Relaxed structures from a DFT study of the gas-phase insertion Co(tmeda)Cl2 + SiCl2 → Co(SiCl3)(tmeda)Cl; tmeda: tetramethylethylenediamine

They can include metastable forms and fragments. Learned potentials proposed many of the starting structures.

A free molecule (6 C, 4 Cl, 1 Co, 16 H, 2 N and 1 Si atoms, quartet), relaxed in ωB97X-D3(BJ):
30
pbc="F F F"
Co -0.765 -0.951 0.421
C 2.148 -1.551 -0.017
H 3.077 -1.467 -0.61
H 1.899 -2.614 0.113
H 2.308 -1.108 0.974
N 1.029 -0.873 -0.694
C 0.818 -1.478 -2.022
H 1.716 -1.349 -2.654
H 0.603 -2.546 -1.897
H -0.052 -1.033 -2.519
C 1.272 0.583 -0.785
H 2.037 0.805 -1.552
H 1.674 0.91 0.185
C -0.015 1.339 -1.098
H -0.423 1.003 -2.061
H 0.196 2.419 -1.194
N -1.045 1.096 -0.064
C -2.399 1.322 -0.599
H -2.585 0.634 -1.433
H -2.522 2.368 -0.932
H -3.135 1.103 0.187
C -0.827 1.951 1.117
H 0.178 1.794 1.527
H -0.951 3.017 0.853
H -1.549 1.683 1.899
Cl -2.253 -2.173 -0.646
Cl 0.264 -3.088 3.382
Si -0.281 -1.196 2.738
Cl 1.361 -0.011 3.335
Cl -1.777 -0.59 4.047

The reactants' complex (6 C, 4 Cl, 1 Co, 16 H, 2 N and 1 Si atoms, quartet), relaxed in ωB97X-D3(BJ):
30
pbc="F F F"
Co -1.209 -0.066 0.62
C 1.328 0.865 2.155
H 0.659 1.221 2.949
H 1.543 -0.194 2.336
H 2.27 1.442 2.19
N 0.667 1.036 0.849
C 0.411 2.479 0.656
H 1.354 3.045 0.761
H -0.311 2.821 1.408
H -0.035 2.664 -0.326
C 1.53 0.516 -0.231
H 2.338 1.234 -0.462
H 2.009 -0.402 0.136
C 0.722 0.217 -1.484
H 1.393 -0.108 -2.302
H 0.199 1.123 -1.819
N -0.308 -0.807 -1.218
C 0.288 -2.151 -1.122
H 0.725 -2.446 -2.094
H -0.49 -2.871 -0.839
H 1.068 -2.184 -0.354
C -1.298 -0.825 -2.313
H -2.077 -1.562 -2.078
H -0.812 -1.103 -3.266
H -1.769 0.16 -2.398
Cl -3.047 -1.831 0.724
Cl -2.485 1.535 -0.333
Cl -0.224 -2.129 2.1
Si -2.32 -1.936 2.803
Cl -2.12 0.259 2.953
